Relaxed structures: I4/mmm ZrH2(101) on Fm-3m NdTe(100)

12 cells of ZrH2(101) on 6 of NdTe(100), with [1-1-1] along [01-3]; the film is strained by +0.9% and +0.2% in the plane and −0.4% along its normal. The learned potential PET-MAD placed the film on the substrate, for up to three pairs of terminations. DFT then relaxed up to 6 Å on each side of the interface, with the rest of the substrate held and the rest of the film rigid, and the same atoms of each slab alone.

The interface (96 H, 24 Nd, 24 Te and 48 Zr atoms), relaxed in r2SCAN+rVV10:
192
Lattice="4.4823 8.9645 0 -8.9645 8.9645 0 0 0 35.84" pbc="T T F"
Te -4.478 4.481 6.844
Te 0.004 4.481 6.844
Te -8.961 8.964 6.844
Te -4.478 8.964 6.844
Te 0.004 8.964 6.844
Te -4.478 13.446 6.844
Nd -2.237 2.242 7.298
Nd -6.719 6.724 7.298
Nd -2.237 6.724 7.298
Nd 2.246 6.724 7.298
Nd -6.719 11.206 7.298
Nd -2.237 11.206 7.298
Nd 0 4.479 10.21
Nd -4.482 8.961 10.21
Nd 0 8.961 10.21
Nd -4.482 13.443 10.21
Nd 0 13.443 10.21
Nd -4.482 17.925 10.21
Te -2.24 6.72 10.391
Te 2.242 6.72 10.391
Te -6.722 11.202 10.391
Te -2.24 11.202 10.391
Te 2.242 11.202 10.391
Te -2.24 15.685 10.391
Te -4.463 4.537 13.433
Te -4.451 13.474 13.443
Nd -2.215 2.288 13.485
Te 0.075 4.486 13.453
Nd 2.283 6.77 13.474
Te -8.929 9.015 13.492
Te -4.436 8.981 13.472
Nd -2.201 11.232 13.528
Nd -2.181 6.745 13.55
Te 0.042 9.001 13.554
Nd -6.702 6.785 13.732
Nd -6.652 11.202 13.802
Te -2.15 2.261 16.606
Te 2.307 6.748 16.57
Te -2.124 11.27 16.645
Nd -4.359 4.504 16.652
Nd -0.045 4.58 16.691
Te -2.18 6.855 16.668
Nd -4.536 9.127 16.734
Nd -4.322 13.543 16.659
Nd -8.719 8.99 16.796
Te -6.579 6.729 16.869
Nd 0.083 8.993 17.002
Te -6.669 11.441 17.009
H -1.018 4.21 18.912
H -3.445 13.178 18.903
H 0.333 7.382 18.997
H -8.281 10.059 19.023
H -4.771 10.051 19.021
H -0.002 13.184 18.952
H -5.184 16.262 19.098
H -1.351 10.031 19.161
H 1.861 10.08 19.202
H -6.707 13.224 19.172
H -3.016 7.224 19.276
H -6.346 7.199 19.45
Zr 2.077 6.217 19.607
Zr -1.65 12.078 19.646
Zr -2.737 3.147 19.65
Zr -1.296 6.205 19.655
Zr -5.036 12.139 19.722
Zr -3.535 15.165 19.748
Zr 0.674 3.187 19.755
Zr -4.651 6.211 19.803
Zr -6.493 9.144 19.801
Zr -3.072 9.142 19.887
Zr 3.596 9.187 19.942
Zr 0.297 9.186 20.078
H -1.067 2.211 20.428
H -2.944 5.11 20.407
H 0.4 5.166 20.415
H -6.675 11.103 20.434
H -3.327 11.13 20.413
H -5.233 14.126 20.431
H -1.859 14.052 20.392
H -1.415 8.102 20.533
H 1.951 8.088 20.533
H -4.806 8.16 20.519
H 0.048 11.193 20.478
H -3.692 17.092 20.523
H -2.935 3.112 21.772
H 0.401 3.111 21.822
H -4.823 6.051 21.837
H -1.445 6.07 21.775
H 1.921 6.086 21.771
H -5.198 12.051 21.811
H -1.818 12.052 21.77
H -3.705 15.035 21.821
H 3.423 9.043 21.939
H -6.663 9.06 21.854
H -3.321 9.065 21.897
H 0.029 9.043 22.042
Zr -1.277 2.08 22.542
Zr -3.116 5.046 22.521
Zr 0.242 5.059 22.513
Zr -6.877 11.032 22.532
Zr -3.5 11.041 22.544
Zr -5.386 14.006 22.511
Zr -2.025 13.991 22.514
Zr -4.993 8.035 22.574
Zr -1.647 8.005 22.579
Zr 1.758 8.013 22.606
Zr -0.137 11.06 22.573
Zr -3.848 16.997 22.584
H 0.396 1.033 23.231
H -1.455 4.026 23.2
H 1.891 4.011 23.205
H -6.678 6.966 23.218
H -3.342 6.973 23.226
H 0.035 6.985 23.223
H 3.424 6.973 23.217
H -5.202 9.999 23.214
H -1.839 9.986 23.229
H 1.525 9.988 23.243
H -3.719 12.983 23.208
H -0.345 13.006 23.203
H -1.528 1.897 24.602
H -3.396 4.885 24.602
H -0.034 4.885 24.602
H -5.263 7.873 24.602
H -1.902 7.873 24.602
H 1.46 7.873 24.602
H -7.131 10.862 24.602
H -3.769 10.862 24.602
H -0.407 10.862 24.602
H -5.637 13.85 24.602
H -2.275 13.85 24.602
H -4.143 16.838 24.602
Zr 0.156 0.869 25.272
Zr -1.712 3.857 25.272
Zr 1.65 3.857 25.272
Zr -3.58 6.846 25.272
Zr -0.218 6.846 25.272
Zr 3.144 6.846 25.272
Zr -5.447 9.834 25.272
Zr -2.086 9.834 25.272
Zr 1.276 9.834 25.272
Zr -3.953 12.822 25.272
Zr -0.591 12.822 25.272
Zr -2.459 15.81 25.272
H -0.037 2.821 26.017
H -5.267 5.81 26.017
H -1.905 5.81 26.017
H 1.457 5.81 26.017
H -7.134 8.798 26.017
H -3.772 8.798 26.017
H -0.411 8.798 26.017
H 2.951 8.798 26.017
H -5.64 11.786 26.017
H -2.278 11.786 26.017
H 1.083 11.786 26.017
H -4.146 14.774 26.017
H -0.057 0.731 27.397
H -1.925 3.72 27.397
H 1.437 3.72 27.397
H -3.792 6.708 27.397
H -0.431 6.708 27.397
H 2.931 6.708 27.397
H -5.66 9.696 27.397
H -2.298 9.696 27.397
H 1.063 9.696 27.397
H -4.166 12.684 27.397
H -0.804 12.684 27.397
H -2.672 15.672 27.397
Zr -0.252 2.684 28.044
Zr -5.481 5.672 28.044
Zr -2.119 5.672 28.044
Zr 1.242 5.672 28.044
Zr -7.349 8.66 28.044
Zr -3.987 8.66 28.044
Zr -0.625 8.66 28.044
Zr 2.736 8.66 28.044
Zr -5.855 11.648 28.044
Zr -2.493 11.648 28.044
Zr 0.869 11.648 28.044
Zr -4.361 14.636 28.044
H -3.763 4.667 28.89
H -0.401 4.667 28.89
H -5.631 7.655 28.89
H -2.269 7.655 28.89
H 1.093 7.655 28.89
H -7.498 10.643 28.89
H -4.137 10.643 28.89
H -0.775 10.643 28.89
H 2.587 10.643 28.89
H -6.004 13.631 28.89
H -2.643 13.631 28.89
H -4.51 16.62 28.89

The strained slab of I4/mmm ZrH2(101) alone (96 H and 48 Zr atoms), relaxed in r2SCAN+rVV10:
144
Lattice="4.4823 8.9645 0 -8.9645 8.9645 0 0 0 23.04" pbc="T T F"
H -4.199 4.361 6.59
H -0.837 4.361 6.59
H -6.067 7.349 6.59
H -2.705 7.349 6.59
H 0.657 7.349 6.59
H -7.934 10.337 6.59
H -4.573 10.337 6.59
H -1.211 10.337 6.59
H 2.151 10.337 6.59
H -6.44 13.325 6.589
H -3.078 13.325 6.59
H -4.946 16.313 6.59
Zr -2.475 3.356 7.441
Zr 0.886 3.356 7.441
Zr -4.344 6.345 7.441
Zr -0.982 6.345 7.441
Zr 2.38 6.344 7.441
Zr -6.211 9.332 7.441
Zr -2.849 9.333 7.441
Zr 0.512 9.333 7.441
Zr 3.874 9.332 7.441
Zr -4.717 12.32 7.441
Zr -1.355 12.321 7.441
Zr -3.223 15.309 7.441
H -0.813 2.317 8.044
H -2.68 5.306 8.044
H 0.681 5.305 8.044
H -7.91 8.293 8.044
H -4.548 8.294 8.044
H -1.186 8.294 8.044
H 2.175 8.293 8.044
H -6.416 11.281 8.044
H -3.054 11.282 8.044
H 0.308 11.282 8.044
H -4.922 14.269 8.044
H -1.56 14.27 8.044
H -2.749 3.212 9.438
H 0.613 3.212 9.438
H -4.617 6.2 9.438
H -1.255 6.201 9.438
H 2.107 6.2 9.438
H -6.484 9.189 9.438
H -3.123 9.189 9.438
H 0.239 9.189 9.438
H 3.601 9.188 9.438
H -4.99 12.177 9.438
H -1.628 12.177 9.438
H -3.496 15.165 9.438
Zr -1.098 2.167 10.154
Zr -2.966 5.155 10.154
Zr 0.396 5.155 10.154
Zr -4.833 8.144 10.154
Zr -1.472 8.144 10.154
Zr 1.89 8.143 10.154
Zr -6.701 11.132 10.154
Zr -3.339 11.132 10.154
Zr 0.023 11.132 10.154
Zr -5.207 14.12 10.154
Zr -1.845 14.12 10.154
Zr -3.713 17.108 10.154
H -1.294 4.12 10.828
H -6.523 7.109 10.828
H -3.161 7.109 10.828
H 0.2 7.108 10.828
H -8.39 10.097 10.828
H -5.028 10.097 10.828
H -1.667 10.097 10.828
H 1.695 10.097 10.828
H -6.896 13.085 10.828
H -3.534 13.085 10.828
H -0.173 13.085 10.828
H -5.402 16.073 10.828
H -1.363 2.025 12.201
H -3.23 5.013 12.201
H 0.132 5.013 12.201
H -5.098 8.001 12.201
H -1.736 8.001 12.201
H 1.626 8.001 12.201
H -6.965 10.989 12.201
H -3.604 10.989 12.201
H -0.242 10.989 12.201
H -5.471 13.977 12.201
H -2.11 13.977 12.201
H -3.977 16.965 12.201
Zr 0.321 0.997 12.872
Zr -1.547 3.985 12.872
Zr 1.815 3.985 12.872
Zr -6.776 6.973 12.872
Zr -3.414 6.973 12.872
Zr -0.053 6.973 12.872
Zr 3.309 6.973 12.872
Zr -5.282 9.961 12.872
Zr -1.92 9.961 12.872
Zr 1.442 9.961 12.872
Zr -3.788 12.949 12.872
Zr -0.426 12.949 12.872
H 0.128 2.949 13.617
H -5.101 5.937 13.617
H -1.739 5.937 13.617
H 1.622 5.937 13.617
H -6.969 8.925 13.617
H -3.607 8.925 13.617
H -0.245 8.925 13.617
H 3.116 8.925 13.617
H -5.475 11.913 13.617
H -2.113 11.913 13.617
H 1.249 11.913 13.617
H -3.981 14.902 13.617
H 0.108 0.859 14.997
H -1.759 3.847 14.997
H 1.602 3.847 14.997
H -3.627 6.835 14.997
H -0.265 6.835 14.997
H 3.096 6.835 14.997
H -5.495 9.823 14.997
H -2.133 9.823 14.997
H 1.229 9.823 14.997
H -4 12.812 14.997
H -0.639 12.812 14.997
H -2.506 15.8 14.997
Zr -0.087 2.811 15.643
Zr -5.316 5.799 15.643
Zr -1.954 5.799 15.643
Zr 1.408 5.799 15.643
Zr -7.183 8.787 15.643
Zr -3.822 8.787 15.643
Zr -0.46 8.787 15.643
Zr 2.902 8.787 15.643
Zr -5.689 11.775 15.643
Zr -2.328 11.775 15.643
Zr 1.034 11.775 15.643
Zr -4.195 14.764 15.643
H -1.73 1.806 16.49
H -3.598 4.794 16.49
H -0.236 4.794 16.49
H -5.465 7.783 16.49
H -2.104 7.782 16.49
H 1.258 7.783 16.49
H -7.333 10.771 16.49
H -3.971 10.771 16.49
H -0.61 10.771 16.49
H -5.839 13.759 16.49
H -2.477 13.759 16.49
H -4.345 16.747 16.49
